Relaxed crystal structures

KW2O6 (Fm-3m), relaxed in r2SCAN:
{"group": "Fm-3m", "cell": {"a": 7.717}, "sites": [["K", "4a", 0, 0, 0], ["W", "8c", 0.25, 0.25, 0.25], ["O", "24d", 0, 0.25, 0.25]]}

NaW2O6 (I4/mmm), relaxed in PBEsol:
{"group": "I4/mmm", "cell": {"a": 7.66, "c": 7.653}, "sites": [["Na", "2a", 0, 0, 0], ["Na", "2b", 0, 0, 0.5], ["W", "8f", 0.25, 0.25, 0.25], ["O", "8h", 0.2627, 0.2627, 0], ["O", "16n", 0, 0.2459, 0.2375]]}

TiWO5 (Cmcm), relaxed in r2SCAN:
{"group": "Cmcm", "cell": {"a": 3.765, "b": 12.655, "c": 7.511}, "sites": [["Ti", "4c", 0, 0.1501, 0.25], ["W", "4c", 0, 0.8564, 0.25], ["O", "4c", 0, -0.0009, 0.25], ["O", "8f", 0, 0.1503, 0.997], ["O", "4c", 0, 0.3239, 0.25], ["O", "4c", 0, 0.6899, 0.25]]}

KW2O6 (P4/mmm), relaxed in r2SCAN:
{"group": "P4/mmm", "cell": {"a": 5.455, "c": 3.864}, "sites": [["K", "1a", 0, 0, 0], ["W", "2e", 0, 0.5, 0.5], ["O", "2f", 0, 0.5, 0], ["O", "4k", 0.248, 0.248, 0.5]]}

KW2O6 (Fd-3m), relaxed in r2SCAN:
{"group": "Fd-3m", "origin": 2, "cell": {"a": 10.287}, "sites": [["K", "8b", 0.375, 0.375, 0.375], ["W", "16c", 0, 0, 0], ["O", "48f", 0.3113, 0.125, 0.125]]}
